Relaxed structures: P21 Te2O5(100) on Pnma Sn2S3(001)

2 cells of Te2O5(100) on 2 of Sn2S3(001), with [001] along [010]; the film is strained by −4.3% and −5.0% in the plane and +2.5% along its normal. The learned potential PET-MAD placed the film on the substrate, for up to three pairs of terminations. DFT then relaxed up to 6 Å on each side of the interface, with the rest of the substrate held and the rest of the film rigid, and the same atoms of each slab alone.

The interface (80 O, 48 S, 32 Sn and 32 Te atoms), relaxed in r2SCAN+rVV10:
192
Lattice="7.5103 0 0 0 8.9544 0 0 0 64" pbc="T T F"
S 2.814 7.045 6.944
S 6.569 7.045 6.944
Sn 0.939 8.735 7.658
Sn 4.694 8.735 7.658
S 0.934 4.22 8.413
S 4.69 4.22 8.413
Sn 2.815 5.845 9.151
Sn 6.57 5.845 9.151
S 2.813 1.445 9.927
S 6.568 1.445 9.927
S 0.938 7.45 9.952
S 4.693 7.45 9.952
Sn 0.938 3.029 10.677
Sn 4.693 3.029 10.677
S 2.816 4.663 11.441
S 6.571 4.663 11.441
Sn 2.816 0.17 12.321
Sn 6.572 0.17 12.321
S 0.939 1.918 12.94
S 4.694 1.918 12.94
S 0.939 6.395 14.008
S 4.694 6.395 14.008
Sn 2.816 4.647 14.626
Sn 6.572 4.647 14.626
S 2.816 0.178 15.498
S 6.572 0.178 15.498
Sn 0.939 7.49 16.267
Sn 4.694 7.49 16.267
S 0.939 3.023 16.945
S 4.694 3.023 16.945
S 2.816 5.931 17.054
S 6.572 5.931 17.054
Sn 2.816 1.464 17.731
Sn 6.572 1.464 17.731
S 0.939 8.777 18.501
S 4.694 8.777 18.501
Sn 0.939 4.308 19.373
Sn 4.694 4.308 19.373
S 2.816 2.559 19.991
S 6.572 2.559 19.991
S 2.816 7.037 21.059
S 6.572 7.037 21.059
Sn 0.939 8.785 21.677
Sn 4.694 8.785 21.677
S 0.939 4.3 22.549
S 4.694 4.3 22.549
Sn 2.816 5.942 23.319
Sn 6.572 5.942 23.319
S 2.816 1.454 23.996
S 6.572 1.454 23.996
S 0.939 7.5 24.106
S 4.694 7.5 24.106
Sn 0.939 3.013 24.783
Sn 4.694 3.013 24.783
S 2.816 4.655 25.552
S 6.572 4.655 25.552
Sn 2.816 0.17 26.424
Sn 6.572 0.17 26.424
S 0.939 1.918 27.043
S 4.694 1.918 27.043
S 0.939 6.395 28.11
S 4.694 6.395 28.11
Sn 2.816 4.647 28.729
Sn 6.572 4.647 28.729
S 6.566 0.129 29.523
S 2.803 0.188 29.653
Sn 0.95 7.49 30.38
Sn 4.686 7.483 30.386
S 4.685 2.968 31.027
S 2.822 5.909 31.145
S 6.578 5.923 31.156
S 0.835 2.994 31.28
Sn 6.549 1.335 31.706
Sn 2.752 1.435 31.961
S 0.886 8.71 32.649
S 4.734 8.737 32.631
Sn 4.665 4.442 33.229
S 6.731 2.995 34.041
S 3.114 2.525 34.132
Sn 1.224 4.734 34.085
O 7.134 5.742 35.228
O 6.087 3.145 35.582
O 1.101 3.839 36.19
O 1.073 8.209 36.253
Te 6.908 0.149 36.623
Te 6.937 4.623 36.688
O 3.531 3.998 37.324
O 5.377 5.55 37.264
Te 2.37 7.061 37.251
O 3.519 8.542 37.297
O 5.352 1.144 37.423
Te 2.463 2.465 37.369
O 0.411 1.272 37.857
O 0.467 5.72 37.935
O 6.428 7.942 38.134
O 6.43 3.516 38.234
O 1.452 3.329 38.812
O 1.475 7.831 38.831
Te 4.541 0.299 38.913
Te 4.516 4.82 38.885
O 3.418 6.323 38.877
O 3.372 1.79 39.001
Te 7.487 6.856 39.447
Te 7.452 2.369 39.457
O 5.906 6.006 39.893
O 5.9 1.509 39.972
O 1.138 1.328 40.543
O 1.15 5.819 40.562
O 7.143 3.6 40.88
O 7.135 8.075 40.873
O 2.356 3.654 41.536
O 2.356 8.131 41.536
Te 0.83 0.139 41.994
Te 0.83 4.616 41.994
O 6.809 1.15 42.579
Te 3.81 2.664 42.627
O 4.692 4.331 42.648
O 6.809 5.627 42.579
Te 3.81 7.141 42.627
O 4.692 8.808 42.648
O 1.866 1.264 43.217
O 1.866 5.741 43.217
O 0.29 3.546 43.544
O 0.29 8.023 43.544
Te 5.933 0.446 44.153
O 4.937 2.075 44.178
O 2.838 3.372 44.161
Te 5.933 4.923 44.153
O 4.937 6.553 44.178
O 2.838 7.849 44.161
Te 1.357 2.392 44.766
Te 1.357 6.869 44.766
O 7.279 1.555 45.231
O 7.279 6.032 45.231
O 2.528 1.312 45.857
O 2.528 5.789 45.857
O 0.961 3.621 46.179
O 0.961 8.098 46.179
O 3.692 3.654 46.85
O 3.692 8.131 46.85
Te 2.166 0.139 47.307
Te 2.166 4.616 47.307
O 0.635 1.15 47.892
Te 5.146 2.664 47.94
O 0.635 5.627 47.892
Te 5.146 7.141 47.94
O 6.028 4.331 47.962
O 6.028 8.808 47.962
O 3.202 1.264 48.53
O 3.202 5.741 48.53
O 1.626 3.546 48.857
O 1.626 8.023 48.857
Te 7.269 0.446 49.467
O 6.273 2.075 49.491
O 4.174 3.372 49.475
Te 7.269 4.923 49.467
O 6.273 6.553 49.491
O 4.174 7.849 49.475
Te 2.693 2.392 50.08
Te 2.693 6.869 50.08
O 1.105 1.555 50.544
O 1.105 6.032 50.544
O 3.894 1.386 51.216
O 3.894 5.863 51.216
O 2.361 3.627 51.502
O 2.361 8.104 51.502
O 5.113 3.73 52.167
O 5.113 8.207 52.167
Te 3.557 0.153 52.637
Te 3.557 4.63 52.637
Te 6.51 2.58 53.238
O 0.055 4.151 53.21
Te 6.51 7.058 53.238
O 0.055 8.629 53.21
O 2.049 1.124 53.263
O 2.049 5.601 53.263
O 4.627 1.232 53.938
O 4.627 5.709 53.938
O 2.991 3.471 54.174
O 2.991 7.948 54.174
Te 1.128 0.329 54.822
O 0.106 1.914 54.828
O 5.624 3.325 54.8
Te 1.128 4.806 54.822
O 0.106 6.392 54.828
O 5.624 7.803 54.8
Te 4.025 2.438 55.445
Te 4.025 6.915 55.445
O 2.609 1.268 55.893
O 2.609 5.745 55.893
O 4.202 3.191 57.056
O 4.202 7.668 57.056

The strained slab of P21 Te2O5(100) alone (80 O and 32 Te atoms), relaxed in r2SCAN+rVV10:
112
Lattice="7.5103 0 0 0 8.9544 0 0 0 35.84" pbc="T T F"
O 6.796 5.318 6.94
O 6.843 0.948 6.971
O 0.93 3.494 8.132
O 0.904 7.958 8.125
Te 7.009 0.169 8.559
Te 7.005 4.624 8.559
O 5.411 1.039 9.202
Te 2.405 2.541 9.183
O 3.407 4.129 9.196
O 5.418 5.515 9.205
Te 2.401 7.02 9.175
O 3.398 8.611 9.195
O 0.527 1.201 9.822
O 0.526 5.678 9.809
O 6.423 3.423 10.059
O 6.42 7.908 10.057
O 1.48 3.311 10.746
O 1.48 7.786 10.738
Te 4.52 0.315 10.759
O 3.487 1.886 10.785
Te 4.519 4.794 10.757
O 3.487 6.365 10.772
Te 7.482 2.354 11.359
Te 7.481 6.832 11.351
O 5.938 1.45 11.813
O 5.938 5.928 11.812
O 1.165 1.312 12.458
O 1.161 5.787 12.453
O 7.144 3.567 12.789
O 7.149 8.045 12.785
O 2.369 3.632 13.442
O 2.369 8.109 13.442
Te 0.843 0.117 13.9
Te 0.843 4.595 13.9
O 6.822 1.129 14.485
Te 3.823 2.642 14.533
O 6.822 5.606 14.485
Te 3.823 7.12 14.533
O 4.705 4.31 14.554
O 4.705 8.787 14.554
O 1.878 1.242 15.123
O 1.878 5.72 15.123
O 0.303 3.525 15.45
O 0.303 8.002 15.45
Te 5.946 0.425 16.059
O 4.949 2.054 16.084
O 2.851 3.351 16.067
Te 5.946 4.902 16.059
O 4.949 6.531 16.084
O 2.851 7.828 16.067
Te 1.369 2.37 16.672
Te 1.369 6.848 16.672
O 7.292 1.533 17.136
O 7.292 6.011 17.136
O 2.541 1.29 17.762
O 2.541 5.768 17.762
O 0.973 3.6 18.084
O 0.973 8.077 18.084
O 3.704 3.632 18.755
O 3.704 8.109 18.755
Te 2.179 0.117 19.213
Te 2.179 4.595 19.213
O 0.647 1.129 19.798
Te 5.159 2.642 19.846
O 0.647 5.606 19.798
Te 5.159 7.12 19.846
O 6.041 4.31 19.867
O 6.041 8.787 19.867
O 3.214 1.242 20.436
O 3.214 5.72 20.436
O 1.639 3.525 20.763
O 1.639 8.002 20.763
Te 7.282 0.425 21.372
O 6.285 2.054 21.397
O 4.187 3.351 21.38
Te 7.282 4.902 21.372
O 6.285 6.531 21.397
O 4.187 7.828 21.38
Te 2.705 2.37 21.985
Te 2.705 6.848 21.985
O 1.117 1.533 22.45
O 1.117 6.011 22.45
O 3.907 1.365 23.121
O 3.907 5.842 23.121
O 2.374 3.606 23.408
O 2.374 8.083 23.408
O 5.126 3.709 24.073
O 5.126 8.186 24.073
Te 3.57 0.132 24.543
Te 3.57 4.609 24.543
Te 6.523 2.559 25.144
O 0.068 4.13 25.116
Te 6.523 7.036 25.144
O 0.068 8.607 25.116
O 2.062 1.103 25.168
O 2.062 5.58 25.168
O 4.64 1.21 25.843
O 4.64 5.687 25.843
O 3.004 3.45 26.08
O 3.004 7.927 26.08
Te 1.14 0.307 26.728
O 0.119 1.893 26.733
O 5.636 3.304 26.705
Te 1.14 4.785 26.728
O 0.119 6.37 26.733
O 5.636 7.781 26.705
Te 4.038 2.417 27.35
Te 4.038 6.894 27.35
O 2.622 1.247 27.799
O 2.622 5.724 27.799
O 4.214 3.17 28.962
O 4.214 7.647 28.962

The interface (80 O, 48 S, 32 Sn and 32 Te atoms), relaxed in r2SCAN+rVV10:
192
Lattice="7.5103 0 0 0 8.9544 0 0 0 64" pbc="T T F"
S 2.814 7.045 7.011
S 6.569 7.045 7.011
Sn 0.939 8.735 7.725
Sn 4.694 8.735 7.725
S 0.934 4.22 8.48
S 4.69 4.22 8.48
Sn 2.815 5.845 9.218
Sn 6.57 5.845 9.218
S 2.813 1.445 9.994
S 6.568 1.445 9.994
S 0.938 7.45 10.019
S 4.693 7.45 10.019
Sn 0.938 3.029 10.744
Sn 4.693 3.029 10.744
S 2.816 4.663 11.508
S 6.571 4.663 11.508
Sn 2.816 0.17 12.388
Sn 6.572 0.17 12.388
S 0.939 1.918 13.007
S 4.694 1.918 13.007
S 0.939 6.395 14.074
S 4.694 6.395 14.074
Sn 2.816 4.647 14.693
Sn 6.572 4.647 14.693
S 2.816 0.178 15.565
S 6.572 0.178 15.565
Sn 0.939 7.49 16.334
Sn 4.694 7.49 16.334
S 0.939 3.023 17.011
S 4.694 3.023 17.011
S 2.816 5.931 17.121
S 6.572 5.931 17.121
Sn 2.816 1.464 17.798
Sn 6.572 1.464 17.798
S 0.939 8.777 18.568
S 4.694 8.777 18.568
Sn 0.939 4.308 19.44
Sn 4.694 4.308 19.44
S 2.816 2.559 20.058
S 6.572 2.559 20.058
S 2.816 7.037 21.126
S 6.572 7.037 21.126
Sn 0.939 8.785 21.744
Sn 4.694 8.785 21.744
S 0.939 4.3 22.616
S 4.694 4.3 22.616
Sn 2.816 5.942 23.386
Sn 6.572 5.942 23.386
S 2.816 1.454 24.063
S 6.572 1.454 24.063
S 0.939 7.5 24.172
S 4.694 7.5 24.172
Sn 0.939 3.013 24.85
Sn 4.694 3.013 24.85
S 2.816 4.655 25.619
S 6.572 4.655 25.619
Sn 2.816 0.17 26.491
Sn 6.572 0.17 26.491
S 0.939 1.918 27.11
S 4.694 1.918 27.11
S 0.939 6.395 28.177
S 4.694 6.395 28.177
Sn 2.816 4.647 28.796
Sn 6.572 4.647 28.796
S 6.574 0.16 29.608
S 2.812 0.18 29.68
Sn 0.936 7.486 30.446
Sn 4.702 7.494 30.451
S 0.896 3.024 31.236
S 2.827 5.947 31.194
S 6.567 5.918 31.23
S 4.746 2.986 31.281
Sn 6.565 1.375 31.794
Sn 2.84 1.429 31.903
S 0.881 8.736 32.676
S 4.744 8.748 32.72
Sn 1.188 4.54 33.588
Sn 4.865 4.641 33.915
S 2.595 2.393 34.237
S 6.88 2.858 34.392
O 4.047 2.834 34.704
O 5.799 5.308 35.67
O 0.936 4.848 36.147
O 0.94 0.407 36.222
Te 6.797 4.047 36.641
Te 6.838 8.369 36.616
Te 2.313 1.472 37.236
O 5.332 2.973 37.258
O 3.371 4.426 37.311
O 3.375 8.875 37.271
Te 2.39 6.015 37.357
O 5.288 7.384 37.409
O 0.367 2.821 37.808
O 0.384 7.275 37.837
O 6.346 0.575 38.132
O 6.356 5.034 38.279
O 1.401 0.726 38.815
O 1.365 5.216 38.799
O 3.429 2.121 38.888
Te 4.442 3.68 38.879
Te 4.447 8.223 38.886
O 3.33 6.683 38.964
Te 7.416 1.712 39.393
Te 7.379 6.199 39.451
O 5.859 2.573 39.889
O 5.842 7.08 39.966
O 1.091 2.77 40.493
O 1.095 7.243 40.502
O 7.094 0.506 40.846
O 7.077 4.996 40.894
O 2.309 0.436 41.501
O 2.309 4.914 41.501
Te 0.783 3.951 41.958
Te 0.783 8.428 41.958
O 6.762 2.94 42.543
O 6.762 7.417 42.543
Te 3.764 1.426 42.591
O 4.645 4.236 42.613
Te 3.764 5.904 42.591
O 4.645 8.713 42.613
O 1.819 2.826 43.181
O 1.819 7.304 43.181
O 0.243 0.544 43.508
O 0.243 5.021 43.508
O 2.791 0.718 44.126
O 4.89 2.015 44.142
Te 5.886 3.644 44.117
O 2.791 5.195 44.126
O 4.89 6.492 44.142
Te 5.886 8.121 44.117
Te 1.31 1.698 44.731
Te 1.31 6.176 44.731
O 7.232 2.535 45.195
O 7.232 7.013 45.195
O 2.481 2.778 45.821
O 2.481 7.255 45.821
O 0.914 0.469 46.143
O 0.914 4.946 46.143
O 3.645 0.436 46.814
O 3.645 4.914 46.814
Te 2.119 3.951 47.272
Te 2.119 8.428 47.272
Te 5.099 1.426 47.905
O 0.588 2.94 47.857
O 5.981 4.236 47.926
Te 5.099 5.904 47.905
O 0.588 7.417 47.857
O 5.981 8.713 47.926
O 3.155 2.826 48.495
O 3.155 7.304 48.495
O 1.579 0.544 48.822
O 1.579 5.021 48.822
O 4.127 0.718 49.439
Te 7.223 3.644 49.431
O 4.127 5.195 49.439
Te 7.223 8.121 49.431
O 6.226 2.015 49.456
O 6.226 6.492 49.456
Te 2.646 1.698 50.044
Te 2.646 6.176 50.044
O 1.058 2.535 50.509
O 1.058 7.013 50.509
O 3.851 2.72 51.152
O 3.851 7.198 51.152
O 2.32 0.481 51.494
O 2.32 4.958 51.494
O 5.09 0.348 52.051
O 5.09 4.825 52.051
Te 3.547 3.945 52.589
Te 3.547 8.422 52.589
Te 6.552 1.382 53.127
O 0.033 4.256 53.13
Te 6.552 5.859 53.127
O 0.033 8.734 53.13
O 2.086 2.916 53.217
O 2.086 7.393 53.217
O 4.664 2.83 53.82
O 4.664 7.307 53.82
O 3.039 0.548 54.22
O 3.039 5.025 54.22
O 5.606 0.664 54.659
O 0.136 2.022 54.735
O 5.606 5.141 54.659
O 0.136 6.499 54.735
Te 1.109 3.629 54.779
Te 1.109 8.106 54.779
Te 4.135 1.727 55.352
Te 4.135 6.204 55.352
O 2.564 2.682 55.839
O 2.564 7.159 55.839
O 4.777 1.664 57.015
O 4.777 6.141 57.015

The strained slab of P21 Te2O5(100) alone (80 O and 32 Te atoms), relaxed in r2SCAN+rVV10:
112
Lattice="7.5103 0 0 0 8.9544 0 0 0 35.84" pbc="T T F"
O 6.752 7.685 6.939
O 6.812 3.123 6.964
O 0.898 0.55 8.128
O 0.874 5.054 8.126
Te 6.978 3.889 8.555
Te 6.971 8.378 8.555
Te 2.375 1.505 9.175
O 5.38 3.015 9.191
O 3.368 4.397 9.191
Te 2.372 5.989 9.177
O 5.388 7.487 9.21
O 3.377 8.872 9.195
O 0.498 2.85 9.811
O 0.492 7.329 9.807
O 6.395 0.632 10.05
O 6.392 5.098 10.057
O 1.451 0.742 10.741
O 1.448 5.22 10.736
O 3.46 2.16 10.775
Te 4.488 3.734 10.751
O 3.456 6.642 10.777
Te 4.489 8.213 10.759
Te 7.45 6.176 11.35
Te 7.454 1.701 11.353
O 5.911 2.606 11.807
O 5.908 7.079 11.814
O 1.132 7.222 12.448
O 1.137 2.743 12.452
O 7.116 0.487 12.782
O 7.117 4.964 12.783
O 2.339 0.421 13.436
O 2.339 4.898 13.436
Te 0.813 3.936 13.894
Te 0.813 8.413 13.894
Te 3.793 1.411 14.527
O 6.792 2.925 14.479
O 4.675 4.221 14.548
Te 3.793 5.888 14.527
O 6.792 7.402 14.479
O 4.675 8.698 14.548
O 1.848 2.811 15.117
O 1.848 7.288 15.117
O 0.273 0.529 15.444
O 0.273 5.006 15.444
O 2.821 0.703 16.061
O 4.919 1.999 16.078
Te 5.916 3.628 16.053
O 2.821 5.18 16.061
O 4.919 6.477 16.078
Te 5.916 8.106 16.053
Te 1.34 1.683 16.666
Te 1.34 6.16 16.666
O 7.262 2.52 17.131
O 7.262 6.997 17.131
O 2.511 2.763 17.756
O 2.511 7.24 17.756
O 0.944 0.454 18.078
O 0.944 4.931 18.078
O 3.675 0.421 18.75
O 3.675 4.898 18.75
Te 2.149 3.936 19.207
Te 2.149 8.413 19.207
Te 5.129 1.411 19.84
O 0.618 2.925 19.792
Te 5.129 5.888 19.84
O 0.618 7.402 19.792
O 6.011 4.221 19.861
O 6.011 8.698 19.861
O 3.184 2.811 20.43
O 3.184 7.288 20.43
O 1.609 0.529 20.757
O 1.609 5.006 20.757
O 4.157 0.703 21.374
O 6.255 1.999 21.391
Te 7.252 3.628 21.366
O 4.157 5.18 21.374
O 6.255 6.477 21.391
Te 7.252 8.106 21.366
Te 2.676 1.683 21.98
Te 2.676 6.16 21.98
O 1.087 2.52 22.444
O 1.087 6.997 22.444
O 3.881 2.705 23.088
O 3.881 7.182 23.088
O 2.35 0.466 23.429
O 2.35 4.943 23.429
O 5.12 0.333 23.986
O 5.12 4.81 23.986
Te 3.577 3.93 24.525
Te 3.577 8.407 24.525
Te 6.582 1.367 25.063
O 0.063 4.241 25.065
Te 6.582 5.844 25.063
O 0.063 8.718 25.065
O 2.115 2.901 25.152
O 2.115 7.378 25.152
O 4.694 2.814 25.756
O 4.694 7.291 25.756
O 3.069 0.532 26.155
O 3.069 5.009 26.155
O 5.636 0.648 26.595
O 5.636 5.125 26.595
O 0.166 2.006 26.671
Te 1.139 3.614 26.714
O 0.166 6.484 26.671
Te 1.139 8.091 26.714
Te 4.164 1.712 27.287
Te 4.164 6.189 27.287
O 2.594 2.667 27.774
O 2.594 7.144 27.774
O 4.807 1.648 28.95
O 4.807 6.126 28.95
